Relaxed structures from a DFT study of an N dangling bond (backed by three Ga) near the interface of HfO2 on GaN(0001)

They can include metastable forms and reference structures, such as a clean host or a free molecule. Learned potentials proposed many of the starting structures, and made any amorphous part.

A periodic cell (Ga150H7Hf72N150O146, charge -1), relaxed in HSE06:
525
Lattice="11.037 11.47 0 -11.92 11.47 0 0.3635 -0.1144 23.3649" pbc="T T T"
N -2.526 2.593 0.087
N 2.571 3.96 0.117
N 4.913 6.342 0.062
N -6.579 6.375 0.123
N 1.852 7.016 0.143
N -1.218 7.865 0.098
N -10.483 10.243 0.123
N 1.002 10.245 0.116
N -5.202 11.873 0.099
N 6.284 11.878 0.086
N -2.983 14.035 0.086
N -6.129 14.809 0.088
N 5.341 14.83 0.092
N 2.128 15.445 0.123
N -1.66 19.331 0.09
N 0.568 1.576 0.197
N -0.497 4.716 0.159
N -4.472 8.626 0.219
N 7.017 8.61 0.177
N -7.306 9.334 0.23
N 4.176 9.329 0.222
N 0.139 13.049 0.163
N -0.919 16.191 0.161
N -3.836 16.966 0.152
N 1.407 18.491 0.167
N -3.463 5.628 0.275
N -2.142 10.911 0.34
N 9.333 10.916 0.335
N -8.254 12.432 0.372
N 3.229 12.436 0.363
Ga 0.569 8.42 0.701
Ga -2.652 9.067 0.731
Ga -7.533 16.01 0.711
Ga 3.932 16.026 0.719
Ga 0.11 19.885 0.709
Ga -3.094 20.528 0.711
Ga -0.743 2.901 0.822
Ga 1.271 5.253 0.796
Ga -1.637 6.103 0.828
Ga 5.861 10.046 0.838
Ga -8.682 10.581 0.772
Ga 2.807 10.581 0.764
Ga -3.436 12.299 0.792
Ga 8.046 12.302 0.787
Ga -1.196 14.374 0.782
Ga 7.108 15.247 0.782
Ga -4.349 15.258 0.807
Ga 0.819 16.727 0.817
Ga -2.133 17.541 0.802
Ga -5.158 18.203 0.788
Ga -4.843 6.85 0.949
Ga 3.592 7.574 0.877
Ga -5.633 10.071 0.854
Ga -6.525 13.075 0.886
Ga 4.955 13.077 0.875
Ga -9.673 13.657 0.898
Ga 1.811 13.667 0.891
Ga 3.125 19.069 0.905
Ga -0.33 11.379 0.985
Ga -0.777 22.841 0.995
N 0.524 8.38 2.707
N -2.588 9.12 2.732
N -7.469 16.024 2.711
N 4.009 16.033 2.723
N 0.078 19.852 2.714
N -3.028 20.592 2.716
N -0.797 2.993 2.793
N -3.898 3.805 2.757
N 1.363 5.306 2.76
N -1.695 6.092 2.783
N 3.594 7.599 2.804
N -5.647 9.961 2.808
N 5.839 9.957 2.79
N -8.746 10.653 2.767
N 2.739 10.653 2.758
N -3.446 12.21 2.763
N 8.032 12.222 2.755
N -6.542 12.989 2.817
N 4.944 12.996 2.807
N -9.649 13.715 2.835
N 1.833 13.715 2.829
N -1.238 14.456 2.775
N -4.345 15.246 2.791
N 0.925 16.777 2.777
N -2.13 17.561 2.783
N -5.232 18.293 2.756
N 3.144 19.079 2.831
N -4.808 6.844 2.854
N -0.366 11.405 2.882
N -0.813 22.873 2.892
Ga -2.572 2.524 3.409
Ga 2.705 4.048 3.397
Ga -0.387 4.791 3.408
Ga -3.452 5.577 3.429
Ga 4.926 6.318 3.384
Ga 1.813 7.092 3.389
Ga -1.243 7.883 3.383
Ga 7.137 8.62 3.366
Ga -4.341 8.653 3.414
Ga -7.416 9.407 3.41
Ga 4.069 9.399 3.388
Ga 0.99 10.128 3.42
Ga -2.161 10.899 3.412
Ga 9.31 10.894 3.408
Ga -5.202 11.729 3.435
Ga 6.278 11.724 3.423
Ga -8.31 12.434 3.411
Ga 3.172 12.436 3.404
Ga -3.008 13.985 3.411
Ga -6.12 14.785 3.399
Ga 5.36 14.792 3.392
Ga 2.26 15.517 3.402
Ga -0.836 16.257 3.399
Ga -3.894 17.039 3.396
Ga 4.452 17.791 3.433
Ga 1.359 18.564 3.403
Ga -1.691 19.346 3.374
Ga 0.543 21.596 3.428
Ga 0.507 1.736 3.463
Ga 0.065 13.212 3.455
N 4.923 6.342 5.347
N 7.136 8.629 5.341
N 0.501 1.752 5.405
N 2.71 4.055 5.36
N -0.382 4.808 5.375
N -3.461 5.583 5.383
N 1.822 7.101 5.356
N -1.255 7.875 5.356
N -4.341 8.637 5.373
N -7.427 9.395 5.37
N 4.053 9.392 5.351
N 0.96 10.148 5.377
N -2.146 10.914 5.369
N 9.327 10.915 5.365
N -5.213 11.698 5.379
N 6.266 11.696 5.367
N -8.316 12.448 5.364
N 3.166 12.449 5.357
N 0.063 13.221 5.4
N -3.011 13.982 5.38
N 8.462 13.987 5.375
N -6.115 14.766 5.357
N 5.368 14.769 5.351
N 2.271 15.523 5.365
N -0.823 16.274 5.372
N -3.903 17.051 5.365
N 4.474 17.813 5.38
N 1.376 18.572 5.369
N -1.698 19.346 5.352
N 0.516 21.618 5.384
Ga 2.28 2.261 5.98
Ga -0.816 3.033 6.03
Ga 4.481 4.567 5.98
Ga 1.383 5.323 6.001
Ga -1.693 6.096 6.008
Ga -4.795 6.86 6.008
Ga 6.687 6.856 5.99
Ga 3.595 7.613 5.98
Ga 0.503 8.371 6.011
Ga -2.58 9.139 6.021
Ga 8.891 9.135 6.007
Ga -5.665 9.91 6.003
Ga 5.818 9.902 5.983
Ga -8.753 10.664 5.998
Ga 2.731 10.662 5.988
Ga -0.377 11.427 5.992
Ga 11.096 11.425 5.993
Ga -3.451 12.197 6.014
Ga 8.025 12.197 6.009
Ga -6.545 12.971 5.972
Ga 4.936 12.97 5.965
Ga 1.84 13.728 5.979
Ga -1.255 14.502 6.029
Ga -4.34 15.266 5.982
Ga 7.137 15.265 5.995
Ga 4.038 16.031 5.992
Ga 0.937 16.79 6.003
Ga -2.139 17.563 5.995
Ga 3.144 19.088 6
Ga 0.054 19.841 6.016
N 2.281 2.265 7.927
N 4.489 4.568 7.927
N 3.583 7.619 7.949
N 5.805 9.903 7.939
N -8.761 10.671 7.947
N 2.72 10.67 7.938
N -0.381 11.447 7.947
N 11.095 11.447 7.948
N -6.536 12.958 7.913
N 4.944 12.958 7.908
N 1.84 13.732 7.926
N -4.335 15.263 7.941
N 7.143 15.263 7.949
N 4.048 16.034 7.936
N -0.809 3.042 8.005
N 1.381 5.328 7.971
N -1.701 6.096 7.973
N -4.801 6.868 7.97
N 6.677 6.868 7.957
N 0.49 8.377 7.971
N -2.584 9.149 7.98
N 8.891 9.149 7.971
N -5.674 9.905 7.953
N -3.452 12.186 7.969
N 8.025 12.188 7.964
N -1.248 14.511 8.005
N 0.94 16.797 7.974
N -2.143 17.566 7.966
N 3.139 19.09 7.964
N 0.046 19.847 7.976
Ga 2.73 4.045 8.541
Ga -8.301 12.465 8.537
Ga 3.178 12.463 8.534
Ga -6.113 14.74 8.527
Ga 5.365 14.737 8.534
Ga 2.286 15.512 8.544
Ga 0.532 1.745 8.589
Ga -0.382 4.841 8.634
Ga -3.475 5.589 8.582
Ga 4.908 6.35 8.586
Ga 1.824 7.116 8.598
Ga -1.279 7.876 8.639
Ga -4.351 8.655 8.632
Ga 7.126 8.653 8.624
Ga -7.434 9.404 8.595
Ga 4.046 9.402 8.585
Ga 0.944 10.178 8.558
Ga -2.123 10.923 8.635
Ga 9.352 10.921 8.632
Ga -5.228 11.681 8.584
Ga 6.249 11.677 8.578
Ga 0.092 13.215 8.591
Ga -3.028 13.97 8.576
Ga 8.45 13.968 8.579
Ga -0.826 16.312 8.632
Ga -3.917 17.059 8.573
Ga 4.465 17.819 8.595
Ga 1.378 18.585 8.605
Ga -1.725 19.345 8.635
Ga 0.499 21.647 8.562
N 2.761 4.036 10.48
N -3.5 5.584 10.533
N 4.027 9.414 10.543
N 0.934 10.198 10.494
N -5.221 11.669 10.53
N 6.255 11.667 10.527
N -8.28 12.476 10.461
N 3.197 12.475 10.459
N -3.031 13.952 10.548
N -6.109 14.722 10.456
N 5.37 14.72 10.461
N 2.319 15.503 10.483
N -3.943 17.056 10.525
N 0.492 21.667 10.498
N 0.562 1.763 10.563
N -0.375 4.854 10.646
N 4.878 6.353 10.554
N 1.798 7.116 10.582
N -1.29 7.878 10.598
N -4.364 8.673 10.585
N 7.112 8.672 10.579
N -7.45 9.415 10.551
N -2.102 10.934 10.6
N 9.376 10.934 10.598
N 0.121 13.233 10.565
N 8.447 13.95 10.551
N -0.817 16.325 10.645
N 4.437 17.821 10.561
N 1.356 18.585 10.589
N -1.733 19.348 10.595
Ga -4.375 15.254 11.044
Ga 2.365 2.266 11.121
Ga -0.809 3.025 11.066
Ga 4.524 4.526 11.116
Ga 1.467 5.28 11.132
Ga -4.812 6.89 11.145
Ga 6.665 6.89 11.141
Ga 0.468 8.449 11.113
Ga -8.774 10.717 11.086
Ga 2.704 10.715 11.085
Ga 1.924 13.734 11.125
Ga -1.251 14.497 11.066
Ga 7.104 15.251 11.05
Ga 4.08 15.994 11.12
Ga 1.024 16.748 11.134
Ga 0.025 19.918 11.116
Ga 3.565 7.653 11.186
Ga -3.479 12.139 11.164
Ga 7.996 12.136 11.165
Ga -6.527 12.958 11.16
Ga 4.95 12.955 11.16
Ga 3.124 19.124 11.19
Ga -1.777 6.12 11.295
Ga -2.6 9.157 11.334
Ga 8.876 9.155 11.33
Ga -5.708 9.937 11.265
Ga 5.769 9.935 11.262
Ga -0.343 11.45 11.25
Ga 11.135 11.449 11.252
Ga -2.221 17.59 11.29
O -0.892 2.793 12.915
O 2.051 5.283 12.946
H -2.621 9.25 12.889
H 8.853 9.246 12.885
O -8.981 11.032 12.868
O 2.486 11.035 12.866
O -1.336 14.27 12.917
O -4.416 15.156 12.912
O 7.066 15.153 12.919
O -7.128 15.703 12.944
O 4.347 15.696 12.947
O 1.614 16.746 12.946
O 2.49 2.398 13.014
O -5.071 6.895 12.986
O 6.402 6.894 12.982
O 0.627 8.638 12.985
O -6.561 12.742 12.962
O 4.903 12.744 12.962
O 2.046 13.864 13.022
O 0.19 20.106 12.988
O 0.326 0.095 13.121
O -2.212 6.25 13.068
O 3.389 7.869 13.07
O -5.833 9.922 13.125
O 5.634 9.922 13.121
O -0.125 11.567 13.121
O -3.616 12.092 13.086
O 7.852 12.087 13.088
O -2.662 17.718 13.062
O 2.955 19.341 13.073
Hf 1.53 7.064 13.893
Hf 8.365 13.944 13.901
Hf -3.117 13.954 13.901
Hf 1.096 18.531 13.89
Hf 0.691 1.948 13.981
Hf 0.24 13.419 13.987
Hf -5.051 5.099 14.088
Hf -5.481 16.572 14.093
Hf -6.334 8.048 14.185
Hf 5.138 8.044 14.18
Hf -8.013 12.305 14.17
Hf 3.451 12.312 14.171
Hf 3.342 4.364 14.34
Hf -10.259 10.211 14.341
Hf 1.204 10.219 14.338
Hf 2.896 15.826 14.345
O 4.702 6.041 14.612
Hf -4.609 11.108 14.618
Hf 6.86 11.102 14.626
O 4.258 17.514 14.611
O -0.042 6.006 14.691
O -0.482 17.479 14.679
O -2.506 4.109 15.045
Hf -2.056 6.206 15.007
O -4.668 9.03 14.993
O 6.806 9.025 14.979
O -2.976 15.591 15.044
Hf -2.494 17.687 15.002
O -10.054 12.294 15.146
O 1.473 3.436 15.194
O -8.41 10.477 15.179
O 3.054 10.482 15.175
O 1.403 12.29 15.155
O 1.025 14.901 15.201
O -1.031 1.859 15.359
O 2.414 5.939 15.423
O -1.474 13.345 15.372
O -7.955 14.016 15.447
O 1.974 17.394 15.422
O 1.424 8.31 15.469
O 5.101 11.876 15.546
O -4.201 13.188 15.486
O 7.277 13.187 15.496
O 3.509 14.012 15.468
O 1.013 19.772 15.467
O -4.054 6.293 15.554
O -6.363 11.866 15.551
O -4.493 17.784 15.561
O -0.172 10.192 15.809
O -5.911 15.576 15.781
O 5.558 15.569 15.777
O -0.597 21.652 15.805
O -2.948 10.771 15.876
O 8.532 10.759 15.863
O -7.192 8.399 16.104
O 4.271 8.4 16.099
O -1.8 7.966 16.224
O -2.24 19.44 16.217
Hf 0.696 4.974 16.331
Hf 0.25 16.442 16.325
Hf -3.641 8.911 16.673
Hf 7.83 8.888 16.66
Hf -1.203 11.691 16.698
Hf 10.272 11.671 16.673
Hf -5.908 13.709 16.701
Hf 5.553 13.707 16.702
O -1.93 16.766 16.826
Hf -2.11 3.165 16.896
O -1.507 5.29 16.852
Hf -7.297 10.402 16.87
Hf 4.173 10.406 16.859
Hf -2.549 14.658 16.901
Hf 2.977 7.141 17.013
Hf -9.388 13.706 17.045
Hf 2.534 18.616 17.001
O 6.219 10.197 17.127
Hf 2.066 13.707 17.075
Hf -0.013 8.611 17.172
O -5.256 10.186 17.16
Hf -0.45 20.072 17.194
O 4.652 5.887 17.321
O 4.204 17.345 17.319
O 2.435 4.368 17.354
Hf -4.811 5.478 17.414
O 1.981 15.83 17.367
Hf -5.246 16.956 17.424
O 0.839 1.251 17.541
O 0.733 6.625 17.497
O 0.318 18.091 17.479
O -0.114 3.656 17.636
O 0.371 12.736 17.568
O -4.382 14.945 17.566
O 7.092 14.938 17.564
O -8.371 12.012 17.717
O 3.09 12.004 17.728
O -0.565 15.152 17.669
O -4.553 7.518 17.888
O 6.886 7.536 17.887
O 2.058 8.919 17.861
O 1.624 20.395 17.861
O 9.363 12.94 18.029
O -2.137 12.955 18.041
O -7.493 14.319 18.095
O 3.951 14.31 18.133
O -0.856 10.229 18.199
O -1.297 21.71 18.185
O 5.662 12.415 18.347
O -5.802 12.418 18.356
O -3.284 9.604 18.684
O 8.188 9.61 18.658
Hf 3.84 4.745 18.806
O -3.075 5.805 18.829
O 4.419 9.858 18.845
Hf 3.37 16.229 18.82
O -3.497 17.326 18.785
Hf -1.112 5.625 18.865
O -7.061 9.863 18.863
Hf -1.527 17.118 18.859
O 3.063 6.732 19.076
O -1.05 7.655 19.117
O 2.629 18.218 19.064
O -1.398 19.166 19.067
Hf 0.052 2.284 19.199
Hf -5.106 10.596 19.187
Hf 6.372 10.598 19.16
Hf -0.456 13.792 19.244
O 5.419 16.326 19.241
O 2.135 2.765 19.328
O -6.049 16.323 19.255
O 1.618 14.251 19.362
Hf 3.883 12.635 19.643
Hf -7.576 12.658 19.631
O -1.412 3.73 19.659
Hf -3.568 7.61 19.711
Hf -8.625 8.927 19.724
Hf 2.85 8.947 19.721
O -1.912 15.252 19.671
Hf -4.041 19.091 19.707
Hf 9.643 10.505 19.945
Hf -1.838 10.509 19.969
O -0.068 0.584 20.302
O -0.516 12.065 20.333
O -5.037 8.93 20.445
O 6.436 8.968 20.446
O -9.147 10.701 20.386
O 2.358 10.735 20.376
O -3.569 11.658 20.449
O 7.918 11.666 20.427
O -6.21 11.562 20.746
O 5.275 11.553 20.74
O -6.398 14.01 20.716
O 5.114 13.988 20.702
O 1.353 5.139 20.79
O 1.351 7.912 20.849
O 0.956 16.621 20.759
O 0.934 19.381 20.885
O 3.895 4.725 20.954
O -2.435 8.757 20.996
O 3.488 16.203 20.969
O -1.813 17.436 20.999
O -2.869 20.221 20.951
O -1.413 5.91 21.073
O -7.463 7.929 21.131
O 3.993 7.958 21.125
Hf 5.704 15.896 21.15
O -5.092 17.974 21.1
O -4.585 6.473 21.177
O -0.317 9.883 21.245
O -4.029 14.863 21.241
Hf -5.756 15.932 21.199
O 0.2 2.862 21.298
Hf -0.637 7.843 21.294
O -8.977 12.96 21.328
O 2.498 12.984 21.325
O -0.336 14.4 21.315
O 7.49 14.897 21.291
Hf -1.065 19.328 21.296
O -0.775 21.369 21.255
Hf 2.145 3.361 21.436
Hf 2.646 6.457 21.428
Hf 6.657 12.83 21.508
Hf -4.837 12.851 21.523
Hf 1.609 14.83 21.458
Hf 2.221 17.922 21.469
Hf -10.48 11.425 21.625
Hf 1.002 11.431 21.623
Hf -1.482 3.934 21.686
Hf -2.064 15.519 21.73
Hf -5.688 8.029 22.072
Hf 5.783 8.037 22.058
H -3.206 5.753 22.652
H -1.674 10.797 22.697
H 9.813 10.8 22.692
H -7.935 12.424 22.721
H 3.542 12.435 22.713
